Relaxed structures from a DFT study of these cases:
- interstitial Ag in Mo2N (I41/amd)
- Ag on N's site in Mo2N (I41/amd)
- dissolved Ag in Mo2N (I41/amd)
- Ag on Mo's site in Mo2N (I41/amd)
- Ag migration by the interstitial mechanism in Mo2N (I41/amd)
- Ag migration by the vacancy mechanism in Mo2N (I41/amd)

They can include metastable forms and reference structures, such as a clean host or a free molecule. Learned potentials proposed many of the starting structures, and made any amorphous part.

The perfect supercell (64 Mo and 32 N atoms), relaxed in r2SCAN:
96
Lattice="0 8.5084 -7.9293 0 8.5084 7.9293 8.5084 0 -7.9293" pbc="T T T"
N 8.504 8.508 -15.8
Mo 8.505 8.508 -13.718
Mo 6.379 8.508 -12.053
N 6.377 6.382 -11.84
Mo 8.504 6.377 -11.839
N 6.377 10.635 -11.84
Mo 8.504 10.639 -11.839
Mo 8.505 4.254 -9.975
Mo 4.25 8.508 -9.963
N 6.378 8.508 -9.97
Mo 8.505 8.508 -9.962
Mo 8.505 12.762 -9.974
Mo 6.377 6.381 -9.757
Mo 6.376 10.635 -9.757
Mo 8.504 2.127 -8.085
Mo 4.249 6.381 -8.085
Mo 8.503 6.381 -8.085
Mo 4.248 10.635 -8.085
Mo 8.504 10.635 -8.085
Mo 8.503 14.89 -8.085
N 4.25 4.254 -7.882
Mo 6.378 4.255 -7.867
N 8.505 4.254 -7.882
Mo 2.124 8.509 -7.88
N 4.251 8.509 -7.872
Mo 6.378 8.508 -7.879
N 8.505 8.508 -7.871
N 4.25 12.763 -7.882
Mo 6.378 12.763 -7.868
N 8.504 12.762 -7.881
Mo 6.377 2.131 -6.003
N 8.504 2.126 -6.002
Mo 2.123 6.376 -6.003
N 4.25 6.382 -6.002
Mo 6.377 6.378 -6.003
N 8.504 6.382 -6.001
Mo 2.123 10.64 -6.003
N 4.25 10.635 -6.002
Mo 6.377 10.639 -6.002
N 8.504 10.634 -6.002
Mo 6.377 14.886 -6.003
N 8.504 14.89 -6.001
Mo 4.252 4.254 -5.798
Mo 8.506 4.254 -5.797
Mo 4.253 8.508 -5.789
Mo 8.505 8.508 -5.788
Mo 4.251 12.762 -5.797
Mo 8.506 12.762 -5.797
Mo 2.124 4.254 -4.115
Mo 6.379 4.254 -4.116
Mo 2.125 8.508 -4.125
Mo 6.379 8.508 -4.124
Mo 2.125 12.762 -4.115
Mo 6.378 12.762 -4.115
N 2.123 2.126 -3.911
Mo 4.25 2.131 -3.91
N 2.123 6.382 -3.911
Mo 4.25 6.377 -3.91
N 6.377 6.382 -3.912
Mo 8.504 6.377 -3.91
N 2.123 10.634 -3.911
Mo 4.25 10.639 -3.91
N 6.377 10.634 -3.91
Mo 8.504 10.64 -3.91
N 2.123 14.89 -3.91
Mo 4.25 14.885 -3.911
N 2.123 4.254 -2.031
Mo 4.251 4.254 -2.045
N 6.378 4.254 -2.032
N 2.123 8.508 -2.043
Mo 4.25 8.508 -2.032
N 6.377 8.508 -2.041
Mo 8.505 8.508 -2.033
N 2.123 12.762 -2.031
Mo 4.251 12.762 -2.046
N 6.377 12.762 -2.031
Mo 2.122 2.127 -1.828
Mo 2.122 6.381 -1.828
Mo 6.376 6.381 -1.828
Mo 2.122 10.635 -1.828
Mo 6.376 10.635 -1.827
Mo 2.121 14.89 -1.827
Mo 4.249 6.381 -0.156
Mo 4.248 10.635 -0.155
Mo 2.124 8.509 0.049
Mo 6.378 8.508 0.05
Mo 2.124 4.253 0.062
N 4.25 8.508 0.059
Mo 2.123 12.762 0.062
Mo 2.123 6.376 1.927
N 4.25 6.382 1.927
Mo 2.123 10.64 1.926
N 4.25 10.634 1.928
Mo 4.252 8.508 2.142
Mo 2.125 8.508 3.805
N 2.123 8.508 5.888
